Relaxed structures from a DFT study of interstitial H in amorphous In-Zn oxide (In:Zn = 5:1)

They can include metastable forms and reference structures, such as a clean host or a free molecule. Learned potentials proposed many of the starting structures, and made any amorphous part.

A periodic cell (HIn60O102Zn12, charge +1), relaxed in r2SCAN:
175
Lattice="13.3101 0 0 0 13.3101 0 0 0 13.3101" pbc="T T T"
O 4.287 7.206 0.005
O 12.455 5.549 0.07
O 11.067 9.211 0.147
O 12.091 12.626 0.113
In 2.599 8.728 0.247
In 12.772 10.472 0.376
O 6.671 0.36 0.48
In 5.634 2.263 0.516
In 9.838 2.506 0.533
O 2.901 12.627 0.466
In 7.962 5.157 0.742
O 3.527 2.249 0.827
Zn 11.176 6.971 0.758
In 5.802 8.52 0.831
O 8.032 8.811 0.826
O 0.3 1.894 0.907
O 9.679 11.94 0.897
In 13.282 3.936 1.044
In 3.502 5.537 1.165
O 7.721 3.145 1.319
O 1.191 9.986 1.398
In 2.052 0.954 1.456
O 4.058 9.571 1.545
O 9.497 6.136 1.812
In 9.596 10.076 1.756
In 8.074 13.037 1.836
O 11.227 3.458 1.938
O 6.625 6.267 1.912
O 9.879 1.038 2.118
In 3.002 11.309 2.056
In 11.388 12.817 2.065
O 2.554 7.303 2.169
O 11.858 10.786 2.364
O 5.474 1.94 2.69
O 1.003 4.669 2.701
O 12.031 6.782 2.669
In 8.09 7.628 2.734
O 7.833 11.155 2.661
O 1.273 12.47 2.697
O 4.151 4.878 3
O 6.099 8.679 2.978
In 10.732 5.069 3.221
In 0.798 6.735 3.161
O 9.736 8.754 3.297
In 7.502 2.754 3.364
O 2.081 1.863 3.452
In 3.913 8.492 3.509
In 0.373 10.437 3.451
O 4.532 11.893 3.462
In 3.919 2.962 3.641
O 7.59 0.699 3.723
O 12.156 0.441 3.768
In 10.902 2.138 3.773
In 5.952 5.664 3.81
O 2.439 10.034 3.86
In 6.384 10.576 3.99
In 5.462 0.311 4.068
O 9.302 3.548 4.144
In 0.875 3.465 4.393
In 11.319 8.004 4.404
O 0.027 8.541 4.37
In 0.839 0.139 4.47
O 12.143 3.81 4.532
O 7.568 6.817 4.629
O 6.263 3.802 4.652
O 4.694 6.962 4.897
O 9.724 11.772 5.03
O 10.686 6.058 5.112
O 1.651 6.358 5.054
O 13.139 11.562 5.247
O 4.795 9.664 5.256
O 4.594 1.703 5.405
In 3.365 11.177 5.419
O 6.408 12.307 5.421
O 10.158 1.176 5.534
O 2.718 3.697 5.473
In 8.338 13.302 5.637
O 2.47 12.998 5.655
O 0.551 1.841 5.847
Zn 6.187 8.056 5.76
O 7.293 9.725 5.839
In 11.408 12.693 5.796
In 3.488 5.597 6.006
O 10.091 8.434 6.107
Zn 9.301 3.014 6.173
Zn 11.783 4.834 6.234
In 8.907 6.597 6.23
In 1.428 8.057 6.221
In 2.65 1.658 6.362
In 9.225 10.333 6.428
In 5.913 2.871 6.611
O 7.741 1.824 6.655
O 1.95 10.063 6.684
Zn 13.242 10.442 6.967
O 5.099 4.703 7.145
O 8.367 4.729 7.08
O 10.964 3.378 7.242
H 0.907 5.003 7.224
In 6.249 11.035 7.172
O 12.961 8.298 7.266
Zn 12.423 1.948 7.357
O 2.879 6.994 7.392
O 7.165 7.328 7.39
O 11.306 10.749 7.482
O 4.337 11.812 7.509
O 8.183 12.007 7.482
O 0.005 5.062 7.562
O 11.98 0.095 7.658
In 10.965 8.659 8.078
O 10.897 6.45 8.179
O 3.188 1.422 8.263
In 6.523 5.572 8.449
O 9.048 9.486 8.485
In 2.545 10.956 8.506
Zn 7.771 1.393 8.609
O 5.836 1.761 8.613
In 9.8 4.634 8.67
O 0.313 2.231 8.902
In 12.969 6.793 8.869
In 4.611 0.048 8.976
O 0.455 10.87 8.975
In 7.32 8.423 9.234
O 6.557 10.385 9.233
In 11.975 12.026 9.239
In 3.477 7.492 9.309
O 3.789 9.547 9.336
Zn 13.004 3.855 9.438
O 8.658 2.897 9.581
In 8.538 11.379 9.562
O 5.628 7.19 9.748
O 1.37 7.708 9.667
O 8.318 5.713 9.776
O 8.531 0.195 9.898
In 1.899 1.377 9.876
O 2.78 12.533 9.901
O 12.021 8.504 9.986
O 11.118 3.758 10.051
O 5.818 4.464 10.114
Zn 5.003 2.731 10.173
O 13.122 5.42 10.53
In 10.177 1.849 10.607
O 10.576 10.977 10.561
O 11.544 0.253 10.748
In 0.656 9.332 10.671
O 5.523 12.569 10.693
O 3.251 2.62 10.829
O 3.207 6.057 10.815
In 4.904 10.503 10.863
O 8.522 8.641 11.025
In 7.605 3.935 11.109
Zn 8.579 6.736 11.442
In 10.594 8.873 11.425
In 7.18 0.215 11.724
O 1.271 0.636 11.694
O 6.385 2.241 11.737
In 5.094 5.923 11.65
In 1.333 6.151 11.749
In 11.268 4.864 11.833
O 0.219 10.974 11.814
O 8.218 11.582 11.752
O 3.013 10.165 11.926
In 2.112 12.046 11.936
O 10.399 6.812 12.119
In 10.219 12.377 12.175
O 7.109 5.845 12.297
O 5.93 9.454 12.286
O 9.266 1.013 12.396
In 12.773 1.049 12.444
O 11.516 2.686 12.438
Zn 7.78 9.849 12.439
O 9.235 4.139 12.534
O 0.954 8.055 12.468
Zn 3.107 3.309 12.56
O 4.798 4.358 13.166
O 1.878 4.741 13.25

A periodic cell (HIn60O102Zn12, charge +1), relaxed in HSE06:
175
Lattice="13.3101 0 0 0 13.3101 0 0 0 13.3101" pbc="T T T"
O 4.312 7.236 0.022
O 10.991 9.447 0.048
O 12.45 5.473 0.07
O 12.068 12.655 0.117
In 2.588 8.757 0.241
In 12.763 10.529 0.375
O 6.677 0.35 0.475
In 5.643 2.236 0.519
In 9.845 2.489 0.538
O 2.863 12.625 0.466
O 0.355 1.921 0.841
O 3.557 2.21 0.776
In 7.944 5.123 0.754
Zn 11.136 6.785 0.805
In 5.779 8.598 0.825
O 8.003 8.813 0.822
O 9.66 11.967 0.919
In 0 3.928 1.078
In 3.536 5.571 1.164
O 7.715 3.123 1.329
O 1.167 9.995 1.388
In 2.07 0.966 1.453
O 4.027 9.589 1.552
In 9.564 10.083 1.715
O 9.483 6.071 1.839
In 8.057 13.035 1.845
O 6.65 6.221 1.947
O 11.239 3.433 1.954
O 9.868 1.041 2.129
In 2.987 11.325 2.063
In 11.361 12.816 2.067
O 2.55 7.305 2.185
O 11.867 10.81 2.365
O 5.461 1.934 2.701
O 0.974 4.676 2.742
O 12.029 6.73 2.677
In 8.071 7.619 2.712
O 7.808 11.154 2.66
O 1.285 12.492 2.697
O 4.164 4.87 2.985
O 6.079 8.679 2.956
In 0.801 6.739 3.186
O 9.742 8.725 3.218
In 10.733 5.023 3.254
O 2.096 1.889 3.431
In 7.503 2.743 3.366
In 0.36 10.425 3.444
In 3.897 8.494 3.503
O 4.537 11.902 3.451
In 3.926 2.974 3.647
O 7.577 0.697 3.726
O 12.156 0.434 3.757
In 10.899 2.114 3.783
In 5.952 5.659 3.824
O 2.42 10.043 3.855
In 6.364 10.577 3.986
In 5.451 0.312 4.076
O 9.306 3.517 4.15
O 13.295 8.534 4.346
In 0.879 3.442 4.401
In 11.29 7.987 4.369
In 0.836 0.122 4.468
O 6.284 3.802 4.646
O 12.149 3.779 4.554
O 7.564 6.837 4.623
O 4.694 6.953 4.894
O 10.68 6.05 5.114
O 1.684 6.412 5.065
O 9.71 11.762 5.058
O 4.773 9.659 5.212
O 13.14 11.566 5.239
O 4.601 1.721 5.404
In 3.353 11.164 5.411
O 6.404 12.313 5.418
O 10.155 1.148 5.532
O 2.716 3.709 5.48
O 2.502 13.001 5.606
In 8.332 13.3 5.636
O 0.581 1.817 5.835
Zn 6.188 8.056 5.752
O 7.263 9.742 5.85
In 11.4 12.668 5.794
In 3.499 5.603 6.021
O 10.077 8.428 6.083
Zn 9.312 2.998 6.185
Zn 11.781 4.826 6.243
In 8.894 6.595 6.213
In 2.665 1.645 6.347
In 1.44 8.054 6.269
In 9.205 10.32 6.435
In 5.923 2.876 6.605
O 7.738 1.823 6.662
O 1.96 10.06 6.696
Zn 13.243 10.445 6.972
O 5.13 4.706 7.142
O 8.395 4.744 7.087
H 0.907 5.019 7.246
In 6.257 11.065 7.179
O 10.971 3.372 7.258
O 12.969 8.297 7.277
Zn 12.443 1.922 7.367
O 2.901 6.987 7.413
O 7.174 7.322 7.395
O 11.306 10.734 7.472
O 4.344 11.804 7.515
O 8.182 12.007 7.479
O 11.989 0.069 7.641
O 0.006 5.09 7.573
In 10.965 8.653 8.055
O 3.164 1.383 8.247
O 10.912 6.461 8.211
In 6.53 5.582 8.467
O 9.055 9.483 8.474
In 2.548 10.95 8.518
Zn 7.752 1.41 8.628
O 5.812 1.761 8.608
In 9.807 4.639 8.675
O 0.326 2.254 8.899
In 12.965 6.808 8.896
In 4.602 0.044 8.975
O 0.456 10.882 8.978
In 7.323 8.437 9.219
O 6.572 10.389 9.225
In 11.967 12.024 9.229
In 3.485 7.51 9.321
Zn 12.992 3.879 9.414
O 3.789 9.555 9.357
O 8.678 2.888 9.605
O 1.371 7.739 9.647
In 8.539 11.392 9.557
O 5.645 7.199 9.744
O 8.332 5.686 9.792
O 8.493 0.188 9.905
In 1.902 1.398 9.868
O 2.797 12.52 9.901
O 12.009 8.518 9.986
O 11.119 3.776 10.057
O 5.835 4.474 10.126
Zn 5.006 2.746 10.181
O 13.149 5.43 10.54
O 10.557 11.006 10.522
In 10.179 1.848 10.634
O 11.528 0.25 10.738
In 0.635 9.33 10.672
O 5.524 12.575 10.683
O 3.24 2.641 10.817
O 3.233 6.098 10.83
In 4.898 10.529 10.866
O 8.532 8.611 11.005
In 7.613 3.927 11.116
In 10.587 8.885 11.411
Zn 8.606 6.715 11.454
O 1.236 0.607 11.633
In 7.183 0.206 11.723
O 6.394 2.241 11.748
In 5.116 5.933 11.663
O 8.228 11.575 11.75
In 11.269 4.846 11.832
In 1.365 6.142 11.751
O 0.245 10.964 11.82
O 3.037 10.192 11.947
In 2.115 12.052 11.925
O 10.427 6.82 12.169
In 10.212 12.361 12.181
O 7.127 5.826 12.307
O 5.923 9.494 12.283
O 9.265 0.999 12.4
In 12.772 1.045 12.427
O 11.49 2.652 12.419
O 0.991 8.04 12.446
Zn 7.781 9.828 12.402
Zn 3.123 3.329 12.562
O 9.239 4.127 12.551
O 4.799 4.382 13.166
O 1.903 4.772 13.274

A periodic cell (HIn60O102Zn12, net moment 1 μB), relaxed in r2SCAN:
175
Lattice="13.3101 0 0 0 13.3101 0 0 0 13.3101" pbc="T T T"
O 12.543 5.45 0.024
O 4.345 7.22 0.041
O 1.945 4.719 0.078
O 12.094 12.686 0.157
In 2.558 8.679 0.277
In 12.749 10.535 0.408
O 2.856 12.58 0.431
O 6.675 0.333 0.508
In 5.666 2.224 0.557
In 9.874 2.479 0.554
O 0.428 1.894 0.774
O 3.582 2.153 0.773
In 7.929 5.101 0.798
Zn 11.152 6.72 0.801
In 5.777 8.633 0.817
O 7.967 8.771 0.784
O 9.66 11.996 0.957
In 0.002 3.878 1.112
In 3.609 5.557 1.232
O 7.705 3.083 1.338
O 1.161 9.974 1.406
In 2.101 0.931 1.491
O 4.017 9.568 1.56
In 9.509 10.073 1.669
O 9.485 6.05 1.858
In 8.052 13.041 1.893
O 11.271 3.435 1.977
O 6.636 6.152 2.037
In 2.983 11.298 2.067
In 11.344 12.812 2.108
O 9.856 1.065 2.179
O 2.555 7.29 2.163
O 11.86 10.791 2.393
O 12.02 6.743 2.623
O 7.769 11.125 2.635
O 1.288 12.49 2.684
O 5.431 1.927 2.756
O 0.941 4.659 2.786
In 8.052 7.587 2.76
O 6.077 8.652 2.97
O 4.155 4.871 3.085
In 0.786 6.736 3.154
O 9.722 8.726 3.176
In 10.733 5.026 3.299
O 2.057 1.903 3.442
In 7.475 2.736 3.386
In 3.901 8.461 3.545
In 0.36 10.424 3.468
O 4.526 11.897 3.459
In 3.899 2.963 3.745
O 12.157 0.44 3.774
O 7.561 0.69 3.766
In 10.898 2.123 3.842
In 5.966 5.646 3.946
O 2.422 10.03 3.867
In 6.356 10.561 4.006
In 5.417 0.31 4.148
O 9.272 3.524 4.169
In 11.28 8.017 4.344
O 0 8.51 4.326
In 0.838 0.146 4.46
In 0.84 3.483 4.496
O 12.103 3.802 4.63
O 6.259 3.761 4.711
O 7.595 6.836 4.714
O 1.732 6.418 5.003
O 4.689 6.951 4.972
O 9.717 11.787 5.017
O 10.687 6.089 5.11
O 4.77 9.648 5.235
O 13.163 11.569 5.256
In 3.359 11.177 5.429
O 6.401 12.293 5.439
O 4.566 1.703 5.508
O 2.696 3.666 5.541
O 10.179 1.16 5.596
O 2.518 13.031 5.579
In 8.341 0 5.664
O 0.524 1.801 5.841
Zn 6.183 8.047 5.818
In 11.413 12.646 5.85
O 7.259 9.731 5.867
O 10.104 8.525 6.025
In 3.433 5.577 6.087
Zn 9.218 3.05 6.182
In 1.438 8.044 6.219
Zn 11.804 4.963 6.361
In 8.951 6.622 6.352
In 9.2 10.354 6.422
In 2.6 1.628 6.457
O 7.721 1.805 6.69
In 5.915 2.89 6.67
O 1.954 10.043 6.669
Zn 13.267 10.453 7.001
O 8.219 4.7 7.143
O 10.856 3.419 7.21
O 5.058 4.699 7.208
O 12.94 8.331 7.208
In 6.245 11.051 7.211
Zn 12.257 1.999 7.256
O 2.879 7.01 7.433
O 7.132 7.34 7.455
O 11.327 10.793 7.471
O 4.32 11.8 7.495
O 8.189 12.03 7.481
O 11.986 0.137 7.682
O 13.17 5.175 7.707
O 10.479 6.527 7.967
In 10.953 8.656 8.03
O 2.993 1.159 8.371
In 6.535 5.553 8.493
O 9.052 9.5 8.473
In 2.604 10.777 8.527
Zn 7.743 1.388 8.645
O 5.779 1.744 8.625
O 0.351 2.403 8.573
In 9.753 4.618 8.682
In 13.152 6.896 8.825
In 4.583 0.008 9.042
O 0.514 10.916 8.979
Zn 13.062 4.026 9.319
In 7.298 8.45 9.259
O 3.998 9.457 9.255
O 6.603 10.429 9.258
In 12.035 12.046 9.251
In 3.513 7.456 9.363
O 1.467 7.957 9.541
O 8.645 2.886 9.622
In 8.58 11.406 9.557
O 5.653 7.144 9.835
O 8.597 0.214 9.893
In 1.782 1.761 9.909
O 8.339 5.674 9.887
O 12.033 8.467 9.926
O 11.149 3.758 10.012
O 3.159 12.076 10.089
O 5.819 4.452 10.166
Zn 5.102 2.676 10.258
O 13.074 5.58 10.539
O 10.598 10.994 10.502
In 10.187 1.83 10.607
H 0.563 3.286 10.68
O 5.686 12.638 10.68
O 11.562 0.249 10.754
In 0.725 9.338 10.791
In 4.827 10.612 10.827
O 3.336 2.639 10.891
O 3.131 6.089 10.923
O 8.527 8.614 11.026
In 7.634 3.958 11.158
O 1.194 0.495 11.4
In 10.615 8.887 11.364
Zn 8.606 6.737 11.534
In 5.088 5.915 11.681
In 7.266 0.22 11.765
O 6.445 2.249 11.789
In 11.286 4.832 11.799
O 0.147 11.002 11.82
O 8.29 11.576 11.766
In 1.244 6.051 11.92
O 2.845 9.999 11.881
In 2.082 11.991 11.918
O 10.452 6.833 12.213
In 10.276 12.319 12.207
O 5.865 9.635 12.302
O 9.3 0.985 12.417
In 12.82 1.041 12.389
O 11.515 2.658 12.433
O 7.115 5.85 12.367
Zn 7.75 9.85 12.379
O 0.878 7.991 12.524
Zn 3.148 3.336 12.622
O 9.267 4.141 12.592
O 4.838 4.356 13.222
O 10.922 9.581 13.293

A periodic cell (HIn60O102Zn12, net moment 1 μB), relaxed in HSE06:
175
Lattice="13.3101 0 0 0 13.3101 0 0 0 13.3101" pbc="T T T"
O 12.523 5.437 0.045
O 1.936 4.763 0.053
O 4.351 7.243 0.062
O 12.043 12.678 0.106
In 2.602 8.738 0.261
In 12.769 10.553 0.38
O 6.686 0.353 0.498
In 9.869 2.492 0.549
O 2.939 12.624 0.509
In 5.652 2.234 0.556
In 7.933 5.107 0.805
Zn 11.143 6.642 0.837
O 7.999 8.785 0.838
O 0.341 1.908 0.876
O 3.563 2.225 0.863
In 5.794 8.624 0.866
O 9.633 12.008 1.009
In 0.018 3.914 1.145
In 3.594 5.582 1.218
O 7.706 3.096 1.335
O 1.179 9.998 1.377
In 2.063 0.949 1.467
O 4.038 9.583 1.59
In 9.491 10.101 1.716
O 9.485 6.033 1.879
In 8.036 13.06 1.909
O 11.26 3.447 1.981
O 6.664 6.177 2.043
In 3.023 11.323 2.102
In 11.355 12.821 2.082
O 9.871 1.073 2.16
O 2.563 7.307 2.179
O 11.886 10.809 2.353
O 12.039 6.713 2.659
O 7.748 11.156 2.666
O 1.305 12.489 2.702
O 5.465 1.928 2.755
O 0.951 4.681 2.817
In 8.073 7.591 2.782
O 4.193 4.853 3.037
O 6.093 8.666 3.001
In 0.811 6.758 3.189
O 9.751 8.724 3.172
In 10.741 5.012 3.315
In 7.483 2.747 3.373
In 0.378 10.42 3.432
O 2.038 1.89 3.458
O 4.538 11.923 3.515
In 3.87 2.952 3.648
In 3.904 8.467 3.555
O 12.162 0.422 3.757
O 7.604 0.712 3.788
In 10.903 2.109 3.808
In 5.971 5.646 3.932
O 2.431 10.041 3.874
In 6.349 10.576 4.033
In 5.462 0.327 4.159
O 9.291 3.499 4.164
In 11.293 8.007 4.339
O 13.3 8.531 4.317
In 0.839 0.145 4.466
In 0.837 3.48 4.5
O 12.102 3.773 4.639
O 6.338 3.791 4.719
O 7.606 6.84 4.716
O 1.776 6.491 5.029
O 4.706 6.947 4.958
O 9.695 11.79 5.048
O 10.677 6.09 5.108
O 13.183 11.543 5.228
O 4.765 9.67 5.25
In 3.347 11.184 5.431
O 4.579 1.732 5.454
O 2.705 3.694 5.495
O 6.433 12.325 5.467
O 10.296 1.165 5.634
O 2.481 13.024 5.639
In 8.377 0.025 5.692
Zn 6.202 8.046 5.804
In 11.436 12.56 5.807
O 0.512 1.825 5.873
O 7.254 9.749 5.89
O 10.112 8.52 6.028
In 3.451 5.59 6.09
Zn 9.168 3.147 6.157
In 8.958 6.632 6.349
In 1.496 8.071 6.282
In 2.625 1.663 6.389
Zn 11.791 4.986 6.356
In 9.195 10.34 6.441
In 5.912 2.896 6.641
O 7.746 1.824 6.686
O 1.978 10.078 6.724
Zn 12.001 1.915 6.931
Zn 13.283 10.434 6.984
O 8.231 4.733 7.147
O 10.831 3.452 7.219
O 5.079 4.703 7.196
O 12.979 8.28 7.247
In 6.261 11.077 7.219
O 2.958 7.049 7.441
O 11.344 10.771 7.44
O 7.165 7.345 7.456
O 4.343 11.833 7.539
O 8.212 12.026 7.501
O 12.05 0.112 7.606
O 13.233 5.115 7.645
O 10.536 6.502 7.966
In 10.986 8.631 8.009
O 3.108 1.406 8.304
In 6.506 5.586 8.493
O 9.098 9.499 8.488
O 5.802 1.773 8.63
In 2.565 10.946 8.56
Zn 7.748 1.427 8.654
In 9.713 4.638 8.699
In 13.163 6.798 8.837
In 4.607 0.06 8.985
O 0.47 10.902 8.986
Zn 12.888 3.954 9.153
In 7.352 8.443 9.25
In 11.998 12.068 9.193
O 0.19 2.132 9.269
O 6.618 10.408 9.254
In 3.522 7.543 9.367
O 3.868 9.594 9.363
H 12.795 1.545 9.61
O 1.441 7.889 9.574
In 8.581 11.411 9.562
O 8.647 2.893 9.656
O 5.653 7.21 9.805
O 8.516 0.209 9.924
O 8.311 5.692 9.875
O 12.022 8.442 9.932
In 1.991 1.354 10.014
O 11.103 3.785 10.016
O 2.816 12.528 9.959
Zn 5.045 2.745 10.234
O 5.823 4.492 10.175
O 13.169 5.441 10.53
O 10.597 11.092 10.485
O 11.713 0.42 10.589
In 10.16 1.832 10.651
In 0.624 9.341 10.695
O 5.546 12.601 10.699
O 3.283 2.658 10.893
O 3.197 6.153 10.903
In 4.938 10.552 10.893
O 8.564 8.594 11.018
In 7.609 3.956 11.17
In 10.618 8.868 11.366
Zn 8.633 6.71 11.535
In 5.11 5.956 11.694
In 7.215 0.203 11.752
O 1.301 0.603 11.781
O 6.418 2.239 11.782
In 11.334 4.835 11.789
In 1.318 6.092 11.848
O 0.27 10.984 11.834
O 8.244 11.555 11.764
O 3.068 10.168 11.97
In 2.155 12.022 11.995
O 10.479 6.836 12.219
O 5.942 9.515 12.317
In 10.219 12.245 12.265
O 9.337 0.934 12.421
In 12.776 1.065 12.44
O 11.487 2.667 12.413
O 7.127 5.85 12.372
O 0.981 8.039 12.45
Zn 7.805 9.797 12.41
Zn 3.146 3.343 12.638
O 9.256 4.14 12.583
O 4.829 4.381 13.205
O 10.88 9.771 13.192

A periodic cell (HIn60O102Zn12, charge -1), relaxed in r2SCAN:
175
Lattice="13.3101 0 0 0 13.3101 0 0 0 13.3101" pbc="T T T"
O 4.389 7.21 0.027
O 10.914 9.543 0.005
O 1.978 4.692 0.122
O 12.108 12.731 0.124
In 2.539 8.64 0.281
In 12.722 10.55 0.421
O 2.84 12.535 0.441
O 6.663 0.325 0.519
In 9.862 2.476 0.544
In 5.665 2.219 0.563
O 0.409 1.88 0.807
O 3.586 2.12 0.769
In 7.932 5.093 0.787
Zn 11.173 6.723 0.752
O 7.946 8.782 0.791
In 5.745 8.661 0.852
O 9.661 12.009 0.959
In 0.04 3.879 1.131
In 3.657 5.555 1.233
O 7.698 3.078 1.342
O 1.118 9.935 1.418
In 2.1 0.908 1.482
O 3.975 9.526 1.613
In 9.491 10.089 1.667
O 9.489 6.067 1.823
In 8.039 13.034 1.906
O 11.278 3.439 1.954
O 6.645 6.121 2.043
O 2.525 7.261 2.045
In 2.958 11.263 2.087
In 11.363 12.856 2.072
O 9.835 1.075 2.179
O 11.839 10.824 2.394
O 12.014 6.761 2.572
O 7.733 11.121 2.643
In 8.039 7.595 2.739
O 1.269 12.491 2.679
O 5.404 1.943 2.784
O 0.911 4.719 2.838
O 6.057 8.622 2.995
O 4.166 4.899 3.118
In 0.778 6.807 3.1
O 9.694 8.749 3.175
In 10.725 5.031 3.257
O 2.049 1.924 3.415
In 7.466 2.723 3.391
In 0.323 10.43 3.478
O 4.493 11.921 3.47
In 3.775 8.361 3.66
O 12.148 0.45 3.768
O 7.527 0.68 3.772
In 10.879 2.126 3.836
In 3.875 2.988 3.784
O 2.375 10.059 3.886
In 6.022 5.623 3.961
In 6.287 10.549 3.997
In 5.367 0.334 4.188
O 9.261 3.532 4.156
In 11.245 8.029 4.32
O 13.263 8.502 4.317
In 0.842 0.137 4.459
In 0.803 3.434 4.462
O 12.077 3.802 4.596
O 6.262 3.739 4.737
O 7.657 6.823 4.698
O 2.156 6.887 4.746
O 4.827 6.927 5.044
O 9.704 11.79 5.037
O 10.679 6.101 5.063
O 4.712 9.645 5.231
O 13.141 11.584 5.265
In 3.339 11.211 5.446
O 6.359 12.296 5.449
O 4.486 1.739 5.548
O 2.628 3.746 5.538
O 10.139 1.162 5.58
O 2.506 13.075 5.619
In 8.31 13.299 5.663
O 0.495 1.784 5.792
Zn 6.256 8.043 5.816
O 7.23 9.749 5.877
In 11.394 12.672 5.867
O 10.099 8.532 6.027
In 3.482 5.608 6.065
Zn 9.231 3.027 6.188
In 1.45 8.091 6.244
Zn 11.788 4.979 6.303
In 8.974 6.61 6.35
In 9.185 10.354 6.434
In 2.496 1.676 6.58
O 7.71 1.796 6.694
In 5.893 2.869 6.693
O 1.953 10.079 6.685
Zn 13.26 10.491 7.02
O 8.231 4.686 7.133
O 10.89 3.431 7.196
O 5.057 4.691 7.228
O 12.947 8.382 7.194
In 6.219 11.062 7.235
Zn 12.349 2.011 7.304
O 2.805 6.94 7.448
O 13.222 5.325 7.515
O 7.172 7.327 7.465
O 11.312 10.813 7.486
O 4.302 11.807 7.522
O 8.166 12.025 7.489
O 11.98 0.161 7.695
O 10.48 6.526 7.955
In 10.964 8.659 8.026
O 0.536 2.561 8.429
O 2.93 1.157 8.472
In 6.551 5.54 8.49
O 9.061 9.497 8.484
Zn 7.735 1.37 8.649
O 5.775 1.731 8.624
In 2.603 10.733 8.561
In 9.758 4.611 8.669
In 13.205 6.92 8.808
O 0.517 10.939 8.979
In 4.527 0.025 9.09
Zn 12.989 4.085 9.094
O 4.047 9.421 9.224
In 7.318 8.433 9.266
O 6.62 10.411 9.275
In 12.057 12.064 9.269
In 3.519 7.434 9.357
O 1.501 8.055 9.458
O 8.649 2.883 9.613
In 8.59 11.405 9.565
O 5.663 7.128 9.828
O 8.615 0.21 9.886
O 8.353 5.671 9.878
O 12.041 8.454 9.919
In 1.696 1.903 10.008
O 11.177 3.741 9.966
O 3.221 11.977 10.135
O 5.835 4.444 10.166
Zn 5.13 2.662 10.267
O 13.134 5.537 10.453
O 10.609 10.994 10.513
In 10.181 1.823 10.603
O 11.561 0.26 10.744
O 5.72 12.643 10.658
In 0.734 9.287 10.837
In 4.857 10.598 10.806
O 3.401 2.56 10.94
O 3.13 6.076 10.921
O 8.536 8.6 11.041
H 0.588 2.916 11.222
In 7.647 3.955 11.158
O 1.17 0.351 11.304
In 10.629 8.896 11.362
Zn 8.644 6.715 11.533
In 5.1 5.908 11.679
In 7.27 0.213 11.775
O 6.475 2.248 11.801
In 11.345 4.79 11.758
O 0.114 10.945 11.831
O 8.303 11.569 11.772
In 1.234 5.954 11.92
O 2.811 9.933 11.883
In 2.071 11.934 11.925
O 10.5 6.809 12.172
In 10.293 12.345 12.203
In 12.892 1.124 12.316
O 5.852 9.681 12.34
O 9.275 0.977 12.416
O 11.455 2.635 12.414
O 7.13 5.854 12.356
Zn 7.744 9.843 12.381
O 0.882 7.907 12.505
Zn 3.152 3.317 12.627
O 9.272 4.151 12.584
O 4.861 4.34 13.23
O 12.587 5.419 13.298
